Relaxed structures from a DFT study of a free-standing (001) film of 12 cation layers cut from polar orthorhombic (Pca21) ZrO2; polar axis c, with 1 × (F⁻ added on the positive face and O replaced by F on the negative face) per 27 Å² cell

They can include metastable forms, forms that only their symmetry keeps from distorting, and reference structures, such as a clean host or a free molecule. Many lattices were held, and may come from another functional. Learned potentials proposed many of the starting structures, and made any amorphous part.

A film (2 F, 47 O and 24 Zr atoms), relaxed in r2SCAN+rVV10:
73
Lattice="5.0622 0 0 0 5.2732 0 0 0 44.4" pbc="T T F"
F 2.228 1.177 7.023
O 0.346 3.332 7.756
O 4.432 0.54 8.232
Zr 3.767 2.386 8.334
Zr 1.182 5.119 8.343
O 2.695 3.919 9.306
O 2.199 1.312 9.529
O 4.55 2.12 10.286
O 0.465 4.671 10.314
Zr 3.689 0.201 10.701
Zr 1.363 2.819 10.79
O 2.776 4.027 11.947
O 2.336 1.384 12.024
O 4.674 0.66 12.644
O 0.451 3.282 12.711
Zr 3.736 2.462 13.27
Zr 1.366 5.114 13.264
O 2.344 1.246 14.545
O 2.763 3.887 14.524
O 4.696 1.966 15.161
O 0.407 4.612 15.165
Zr 3.726 0.172 15.802
Zr 1.375 2.813 15.792
O 2.343 1.408 17.081
O 2.75 4.042 17.075
O 4.701 0.687 17.688
O 0.39 3.325 17.678
Zr 3.725 2.476 18.337
Zr 1.369 5.111 18.335
O 2.344 1.237 19.622
O 2.747 3.874 19.619
O 4.706 1.953 20.218
O 0.385 4.588 20.216
Zr 3.723 0.168 20.875
Zr 1.37 2.803 20.876
O 2.345 1.405 22.163
O 2.747 4.042 22.161
O 4.708 0.689 22.756
O 0.385 3.325 22.756
Zr 3.724 2.473 23.417
Zr 1.369 5.109 23.417
O 2.345 1.232 24.704
O 2.747 3.869 24.702
O 4.708 1.947 25.297
O 0.384 4.582 25.297
Zr 3.723 0.162 25.957
Zr 1.371 2.799 25.957
O 2.344 1.401 27.247
O 2.746 4.038 27.242
O 4.707 0.684 27.838
O 0.384 3.323 27.837
Zr 3.727 2.468 28.5
Zr 1.367 5.105 28.498
O 2.342 1.23 29.787
O 2.745 3.868 29.776
O 4.708 1.945 30.381
O 0.383 4.582 30.387
Zr 3.71 0.157 31.035
Zr 1.381 2.796 31.04
O 2.344 1.404 32.342
O 2.736 4.042 32.311
O 4.689 0.682 32.924
O 0.379 3.318 32.921
Zr 3.771 2.442 33.628
Zr 1.34 5.112 33.561
O 2.703 3.887 34.781
O 2.305 1.235 34.868
O 0.286 4.538 35.494
O 4.695 1.936 35.578
Zr 3.556 0.079 36.115
Zr 1.476 2.869 36.11
O 2.561 4.115 37.27
F 2.39 1.465 37.377
